Relaxed structures from a DFT study of the etch step (*CH2)(*O)2SiF + HF(g) + H2O(g) → (*CH2)(*O)SiF2 + *OH + H2O(g) (HF breaking the Si-O back bond, with H2O as the proton's relay; CH2 in place of one of the site's O neighbours) on α-cristobalite SiO2(101) with 4.9 single silanols per nm²

They can include metastable forms, forms that only their symmetry keeps from distorting, and reference structures, such as a clean host or a free molecule. Many lattices were held, and may come from another functional. Learned potentials proposed many of the starting structures, and made any amorphous part.

A slab (1 C, 2 F, 18 H, 62 O and 32 Si atoms), relaxed in r2SCAN+rVV10 with the first 40 atoms held:
115
Lattice="12.8567 0 0 -2.0524 12.6918 0 0 0 25" pbc="T T F"
H 7.08 2.814 6
H 3.353 5.987 6
H -0.375 9.16 6
H 8.755 12.333 6
H 1.73 0.184 6.474
H 10.859 3.357 6.474
H 7.132 6.53 6.474
H 3.405 9.703 6.474
O 5.86 1.102 7.332
O 2.133 4.275 7.332
O 11.262 7.448 7.332
O 7.535 10.621 7.332
Si 6.589 2.542 7.355
Si 2.862 5.715 7.355
Si -0.866 8.888 7.355
Si 8.264 12.061 7.355
Si 2.254 0.295 7.843
O 9.267 0.518 7.774
Si 11.383 3.467 7.843
O 5.539 3.691 7.774
Si 7.656 6.64 7.843
O 1.812 6.864 7.774
Si 3.929 9.813 7.843
O 10.941 10.037 7.774
O 0 2.816 7.898
O 9.129 5.989 7.898
O 5.402 9.162 7.898
O 1.675 12.335 7.898
Si 5.232 0.017 8.345
O 2.383 1.84 8.29
Si 1.505 3.19 8.345
O 11.512 5.013 8.29
Si 10.634 6.363 8.345
O 7.785 8.186 8.29
Si 6.907 9.536 8.345
O 4.058 11.358 8.29
O 7.806 2.577 8.414
O 4.078 5.75 8.414
O 0.351 8.923 8.414
O 9.481 12.096 8.414
Si 9.099 1.714 8.863
O 10.407 2.665 8.869
Si 5.378 4.892 8.854
O 6.679 5.85 8.863
Si 1.65 8.065 8.854
O 2.953 9.023 8.864
Si 10.781 11.239 8.852
O -0.771 12.193 8.864
O 5.274 0.634 9.839
O 1.55 3.894 9.793
O 10.65 7.027 9.815
O 6.94 10.154 9.829
O 5.2 4.297 10.345
O 8.858 1.128 10.366
O 1.45 7.497 10.352
O 10.593 10.677 10.354
H 5.222 11.86 10.842
O 0.135 2.224 11.175
Si 0.865 3.665 11.228
O 9.087 5.475 11.231
Si 4.537 0.486 11.266
Si 9.948 6.846 11.252
O 5.485 8.506 11.327
Si 6.226 9.938 11.263
O 1.756 11.738 11.316
O 3.468 1.682 11.491
O -0.184 4.85 11.545
O 5.142 11.132 11.471
O 8.987 8.102 11.569
Si 9.425 1.435 11.874
Si 5.662 4.506 11.887
Si 1.92 7.709 11.891
Si 11.072 10.927 11.883
O 10.922 0.827 11.998
O 9.574 3.036 12.095
O 7.139 3.9 12.147
O 3.382 7.076 12.126
O -0.326 10.29 12.138
O -1.625 12.499 12.218
Si 12.455 1.189 12.303
Si 8.677 4.358 12.338
O 5.76 6.068 12.261
O 2.042 9.277 12.263
O 5.666 0.684 12.399
O 2.011 3.712 12.37
O 11.104 6.815 12.386
Si 4.925 7.442 12.425
O 7.381 10.04 12.396
Si 1.222 10.657 12.41
Si 3.291 2.773 12.689
Si -0.427 5.947 12.718
Si 8.722 9.195 12.74
O 4.606 3.702 12.814
O 0.844 6.941 12.83
O 9.983 10.209 12.843
C 8.491 0.598 13.231
H 6.746 12.238 13.172
Si 6.708 0.586 13.611
O -0.216 1.883 13.77
O 8.934 4.963 13.826
O 5.067 8.045 13.918
O 1.412 11.311 13.89
H 8.98 0.99 14.138
H 0.685 1.835 14.127
O 2.886 2.021 14.078
H 9.856 4.958 14.126
O -0.787 5.186 14.113
O 8.39 8.461 14.151
H 3.308 1.184 14.299
H -0.407 4.309 14.254
H 8.821 7.623 14.348
H 5.957 8.213 14.251
H 2.271 11.173 14.31
F 4.282 11.959 14.43
F 6.361 1.772 14.603

A slab (1 C, 2 F, 18 H, 62 O and 32 Si atoms), relaxed in r2SCAN+rVV10 with the first 40 atoms held:
115
Lattice="12.8567 0 0 -2.0524 12.6918 0 0 0 25" pbc="T T F"
H 7.08 2.814 6
H 3.353 5.987 6
H -0.375 9.16 6
H 8.755 12.333 6
H 1.73 0.184 6.474
H 10.859 3.357 6.474
H 7.132 6.53 6.474
H 3.405 9.703 6.474
O 5.86 1.102 7.332
O 2.133 4.275 7.332
O 11.262 7.448 7.332
O 7.535 10.621 7.332
Si 6.589 2.542 7.355
Si 2.862 5.715 7.355
Si -0.866 8.888 7.355
Si 8.264 12.061 7.355
Si 2.254 0.295 7.843
O 9.267 0.518 7.774
Si 11.383 3.467 7.843
O 5.539 3.691 7.774
Si 7.656 6.64 7.843
O 1.812 6.864 7.774
Si 3.929 9.813 7.843
O 10.941 10.037 7.774
O 0 2.816 7.898
O 9.129 5.989 7.898
O 5.402 9.162 7.898
O 1.675 12.335 7.898
Si 5.232 0.017 8.345
O 2.383 1.84 8.29
Si 1.505 3.19 8.345
O 11.512 5.013 8.29
Si 10.634 6.363 8.345
O 7.785 8.186 8.29
Si 6.907 9.536 8.345
O 4.058 11.358 8.29
O 7.806 2.577 8.414
O 4.078 5.75 8.414
O 0.351 8.923 8.414
O 9.481 12.096 8.414
Si 5.38 4.894 8.848
Si 9.098 1.712 8.865
O 10.406 2.663 8.869
O 6.679 5.852 8.864
Si 1.649 8.065 8.851
O 2.953 9.023 8.864
Si 10.782 11.238 8.85
O -0.771 12.193 8.864
O 5.254 0.634 9.839
O 1.563 3.885 9.798
O 10.636 7.031 9.815
O 6.965 10.154 9.828
O 5.206 4.307 10.341
O 1.445 7.489 10.344
O 10.595 10.669 10.346
O 8.855 1.107 10.364
H 5.349 11.933 10.817
O 0.135 2.226 11.179
Si 0.881 3.658 11.236
Si 4.561 0.5 11.292
O 9.134 5.48 11.284
Si 9.976 6.862 11.277
O 5.434 8.593 11.341
Si 6.268 9.976 11.27
O 1.798 11.749 11.394
O 3.512 1.707 11.545
O 5.244 11.228 11.47
O -0.155 4.851 11.553
O 9.005 8.109 11.612
Si 9.445 1.416 11.867
Si 5.702 4.541 11.866
Si 1.944 7.695 11.871
Si -1.752 10.921 11.864
O 10.94 0.797 11.966
O 9.591 3.016 12.064
O 7.162 3.903 12.119
O 3.41 7.051 12.073
O -0.297 10.261 12.085
O 5.819 6.113 12.215
O 2.09 9.262 12.243
O -1.579 12.496 12.182
Si 12.471 1.165 12.287
O 5.733 0.708 12.381
O 2.018 3.686 12.387
Si 8.704 4.338 12.352
O 11.163 6.84 12.374
Si 4.943 7.454 12.387
O 7.406 10.019 12.416
Si 1.236 10.626 12.428
Si 3.344 2.824 12.723
Si -0.391 5.953 12.725
O 4.641 3.781 12.818
O 0.894 6.932 12.837
Si 8.774 9.211 12.787
O 10.021 10.238 12.845
C 8.54 0.603 13.269
H 6.889 12.272 13.288
Si 6.75 0.434 13.581
O -0.224 1.832 13.769
O 8.891 4.855 13.873
O 5.207 7.954 13.913
O 1.344 11.171 13.951
O -0.748 5.202 14.123
H 8.967 1.099 14.154
H 0.636 1.706 14.192
O 3.037 2.134 14.161
H 9.787 5.065 14.171
H 4.861 8.81 14.181
F 4.352 11.688 14.206
H -0.387 4.319 14.261
O 8.644 8.548 14.252
H 2.223 11.197 14.342
H 7.854 8.03 14.437
F 6.298 1.429 14.742
H 3.783 1.835 14.689

A slab (1 C, 2 F, 18 H, 62 O and 32 Si atoms), relaxed in r2SCAN+rVV10 with the first 40 atoms held:
115
Lattice="12.8567 0 0 -2.0524 12.6918 0 0 0 25" pbc="T T F"
H 7.08 2.814 6
H 3.353 5.987 6
H -0.375 9.16 6
H 8.755 12.333 6
H 1.73 0.184 6.474
H 10.859 3.357 6.474
H 7.132 6.53 6.474
H 3.405 9.703 6.474
O 5.86 1.102 7.332
O 2.133 4.275 7.332
O 11.262 7.448 7.332
O 7.535 10.621 7.332
Si 6.589 2.542 7.355
Si 2.862 5.715 7.355
Si -0.866 8.888 7.355
Si 8.264 12.061 7.355
Si 2.254 0.295 7.843
O 9.267 0.518 7.774
Si 11.383 3.467 7.843
O 5.539 3.691 7.774
Si 7.656 6.64 7.843
O 1.812 6.864 7.774
Si 3.929 9.813 7.843
O 10.941 10.037 7.774
O 0 2.816 7.898
O 9.129 5.989 7.898
O 5.402 9.162 7.898
O 1.675 12.335 7.898
Si 5.232 0.017 8.345
O 2.383 1.84 8.29
Si 1.505 3.19 8.345
O 11.512 5.013 8.29
Si 10.634 6.363 8.345
O 7.785 8.186 8.29
Si 6.907 9.536 8.345
O 4.058 11.358 8.29
O 7.806 2.577 8.414
O 4.078 5.75 8.414
O 0.351 8.923 8.414
O 9.481 12.096 8.414
Si 10.782 11.241 8.848
Si 9.099 1.713 8.865
O 10.407 2.667 8.864
Si 5.377 4.89 8.858
O 6.68 5.845 8.865
Si 1.647 8.065 8.853
O 2.956 9.024 8.878
O -0.767 12.191 8.865
O 5.268 0.652 9.826
O 1.576 3.883 9.796
O 10.646 7.003 9.827
O 6.902 10.14 9.841
O 10.6 10.676 10.347
O 8.881 1.134 10.364
O 5.177 4.304 10.352
O 1.421 7.517 10.354
O 0.205 2.145 11.143
Si 0.917 3.593 11.232
O 5.681 8.241 11.22
Si 4.615 0.4 11.27
O 9.176 5.386 11.28
Si 10.006 6.777 11.291
Si 6.289 9.747 11.283
H 4.252 10.66 11.267
O 1.995 11.569 11.293
O 3.443 1.475 11.559
O -0.142 4.753 11.582
O 9.031 8.011 11.65
O 5.093 10.764 11.73
O 10.976 0.759 11.939
Si 9.471 1.364 11.866
Si 5.678 4.376 11.894
Si 1.958 7.634 11.877
Si -1.726 10.895 11.861
O 7.174 3.789 12.043
O 3.44 7.009 11.969
O -0.244 10.266 12.029
O 9.615 2.952 12.174
O -1.56 12.456 12.246
Si 12.496 1.136 12.279
O 5.754 0.621 12.38
O 2.078 3.608 12.36
Si 8.691 4.267 12.354
O 5.739 5.897 12.429
O 11.201 6.756 12.381
Si 4.98 7.309 12.36
O 2.1 9.185 12.351
O 7.446 9.928 12.394
Si 1.29 10.585 12.39
Si 3.308 2.621 12.713
Si -0.362 5.861 12.748
O 4.664 3.492 12.791
O 0.936 6.833 12.836
Si 8.819 9.142 12.798
O 10.076 10.16 12.834
H 6.791 12.092 13.057
C 8.569 0.452 13.196
Si 6.794 0.495 13.591
O -0.217 1.864 13.735
O 5.162 7.995 13.823
O 1.395 11.313 13.847
O 8.777 4.855 13.859
H 4.852 8.897 13.95
H 9.088 0.77 14.114
H 0.668 1.812 14.13
O 2.895 1.905 14.118
H 3.163 0.986 14.244
H -0.467 4.184 14.219
O -0.692 5.121 14.154
H 9.652 5.06 14.214
O 8.701 8.523 14.282
H 2.255 11.268 14.286
F 4.302 11.875 14.409
H 7.935 7.975 14.48
F 6.491 1.682 14.592

A slab (1 C, 2 F, 18 H, 62 O and 32 Si atoms), relaxed in r2SCAN+rVV10 with the first 40 atoms held:
115
Lattice="12.8567 0 0 -2.0524 12.6918 0 0 0 25" pbc="T T F"
H 7.08 2.814 6
H 3.353 5.987 6
H -0.375 9.16 6
H 8.755 12.333 6
H 1.73 0.184 6.474
H 10.859 3.357 6.474
H 7.132 6.53 6.474
H 3.405 9.703 6.474
O 5.86 1.102 7.332
O 2.133 4.275 7.332
O 11.262 7.448 7.332
O 7.535 10.621 7.332
Si 6.589 2.542 7.355
Si 2.862 5.715 7.355
Si -0.866 8.888 7.355
Si 8.264 12.061 7.355
Si 2.254 0.294 7.843
O 9.266 0.518 7.774
Si 11.383 3.467 7.843
O 5.539 3.691 7.774
Si 7.656 6.64 7.843
O 1.812 6.864 7.774
Si 3.929 9.813 7.843
O 10.942 10.037 7.774
O 0 2.816 7.898
O 9.129 5.989 7.898
O 5.402 9.162 7.898
O 1.675 12.335 7.898
Si 5.232 0.017 8.345
O 2.383 1.84 8.29
Si 1.505 3.19 8.345
O 11.512 5.013 8.29
Si 10.634 6.363 8.345
O 7.785 8.186 8.29
Si 6.907 9.536 8.345
O 4.058 11.358 8.29
O 7.806 2.577 8.414
O 4.078 5.75 8.414
O 0.351 8.923 8.414
O 9.48 12.096 8.414
Si 5.382 4.892 8.85
Si 10.781 11.24 8.848
Si 9.099 1.712 8.866
O 10.407 2.667 8.866
O 6.68 5.852 8.865
Si 1.651 8.064 8.851
O 2.953 9.027 8.875
O -0.77 12.192 8.868
O 5.214 0.658 9.826
O 1.562 3.87 9.808
O 10.661 7.023 9.817
O 6.915 10.169 9.827
O 5.219 4.293 10.342
O 1.461 7.473 10.341
O 10.592 10.659 10.342
O 8.878 1.137 10.367
O 0.154 2.194 11.203
O 9.167 5.423 11.249
O 5.592 8.383 11.242
Si 4.581 0.499 11.294
Si 0.895 3.628 11.25
Si 9.992 6.815 11.266
Si 6.243 9.867 11.263
O 1.917 11.698 11.43
H 4.185 10.649 11.49
O 3.457 1.63 11.58
O -0.142 4.823 11.578
O 9.009 8.05 11.604
O 5.09 10.956 11.62
Si 9.465 1.385 11.865
Si 5.728 4.466 11.871
Si 1.979 7.669 11.864
Si -1.739 10.886 11.857
O 10.956 0.751 11.959
O -0.268 10.244 12.045
O 9.641 2.98 12.131
O 7.201 3.845 12.106
O 3.445 7.027 12.06
O 2.128 9.243 12.216
O -1.571 12.454 12.209
Si 12.479 1.126 12.299
Si 8.736 4.301 12.342
O 5.835 6.013 12.293
O 5.762 0.768 12.353
O 2.035 3.661 12.401
O 11.165 6.809 12.385
Si 4.99 7.383 12.378
O 7.427 10.028 12.36
Si 1.258 10.593 12.433
Si 3.342 2.771 12.74
Si -0.371 5.941 12.731
Si 8.758 9.182 12.738
O 4.672 3.68 12.805
O 0.915 6.921 12.829
O 10.046 10.162 12.834
C 8.544 0.545 13.233
H 6.773 12.179 13.154
Si 6.758 0.565 13.583
O -0.231 1.78 13.788
O 8.948 4.902 13.839
O 5.099 8.057 13.844
O 1.321 11.107 13.964
H 9.05 0.912 14.139
O -0.733 5.218 14.147
H 0.611 1.624 14.233
O 3.052 2.11 14.197
H 9.864 4.91 14.155
H 5.983 8.219 14.197
O 8.391 8.5 14.168
F 4.246 11.926 14.343
H -0.283 4.391 14.351
H 8.878 7.717 14.442
H 2.196 11.198 14.359
F 6.404 1.714 14.629
H 3.812 1.928 14.758

A slab (1 C, 2 F, 18 H, 62 O and 32 Si atoms), relaxed in r2SCAN+rVV10 with the first 40 atoms held:
115
Lattice="12.8567 0 0 -2.0524 12.6918 0 0 0 25" pbc="T T F"
H 7.08 2.814 6
H 3.353 5.987 6
H -0.375 9.16 6
H 8.755 12.333 6
H 1.73 0.184 6.474
H 10.859 3.357 6.474
H 7.132 6.53 6.474
H 3.405 9.703 6.474
O 5.86 1.102 7.332
O 2.133 4.275 7.332
O 11.262 7.448 7.332
O 7.535 10.621 7.332
Si 6.589 2.542 7.355
Si 2.862 5.715 7.355
Si -0.866 8.888 7.355
Si 8.264 12.061 7.355
Si 2.254 0.295 7.843
O 9.267 0.518 7.774
Si 11.383 3.467 7.843
O 5.539 3.691 7.774
Si 7.656 6.64 7.843
O 1.812 6.864 7.774
Si 3.929 9.813 7.843
O 10.941 10.037 7.774
O 0 2.816 7.898
O 9.129 5.989 7.898
O 5.402 9.162 7.898
O 1.675 12.335 7.898
Si 5.232 0.017 8.345
O 2.383 1.84 8.29
Si 1.505 3.19 8.345
O 11.512 5.013 8.29
Si 10.634 6.363 8.345
O 7.785 8.186 8.29
Si 6.907 9.536 8.345
O 4.058 11.358 8.29
O 7.806 2.577 8.414
O 4.078 5.75 8.414
O 0.351 8.923 8.414
O 9.481 12.096 8.414
Si 5.382 4.893 8.845
Si 10.778 11.24 8.847
Si 9.095 1.708 8.866
O 10.407 2.661 8.867
O 6.679 5.855 8.865
Si 1.653 8.067 8.854
O 2.955 9.023 8.866
O -0.771 12.192 8.869
O 5.288 0.687 9.806
O 1.558 3.807 9.838
O 10.69 7.01 9.821
O 6.846 10.213 9.815
O 5.214 4.294 10.333
O 10.564 10.671 10.343
O 8.853 1.109 10.358
O 1.481 7.508 10.361
Si 4.59 0.494 11.231
O 9.282 5.338 11.243
O 0.116 2.17 11.29
Si 0.914 3.576 11.296
Si 10.072 6.748 11.284
O 5.644 8.448 11.33
Si 6.38 9.887 11.318
O 1.931 11.691 11.295
O 3.438 1.615 11.471
O -0.081 4.798 11.62
O 9.055 7.935 11.656
Si -1.695 10.85 11.835
O 10.913 0.618 11.922
Si 9.449 1.325 11.856
Si 5.748 4.451 11.853
Si 2.025 7.693 11.878
O -0.203 10.25 11.903
O 5.354 10.998 11.945
O 7.23 3.832 12.042
O 3.501 7.064 12.047
O 9.678 2.914 12.112
O 5.761 0.779 12.329
Si 12.415 1.057 12.315
Si 8.773 4.239 12.32
O 5.846 5.996 12.292
O 2.155 9.254 12.293
O 7.667 9.978 12.277
Si 1.299 10.624 12.34
O -1.59 12.411 12.264
O 11.251 6.776 12.389
Si 5.045 7.388 12.405
O 2.058 3.582 12.45
Si 3.39 2.697 12.694
O 4.694 3.643 12.776
Si -0.289 5.925 12.768
O 0.995 6.906 12.848
Si 8.916 9.089 12.786
O 10.22 10.04 12.86
H 5.433 0.991 13.213
C 8.442 0.696 13.293
Si 5.517 11.779 13.356
H 7.712 1.486 13.496
O 12.522 1.741 13.797
O 8.9 4.807 13.833
O 1.274 11.281 13.83
O 5.291 7.914 13.921
H 9.153 0.716 14.131
O 3.407 1.884 14.105
H 5.351 8.85 14.135
F 4.114 11.78 14.145
H 2.868 1.085 14.158
H 9.787 4.998 14.165
O -0.628 5.225 14.196
O 8.703 8.494 14.269
H 2.123 11.314 14.287
H -0.161 4.411 14.412
H 7.967 7.89 14.413
F 6.286 10.802 14.372
H 12.397 1.168 14.557
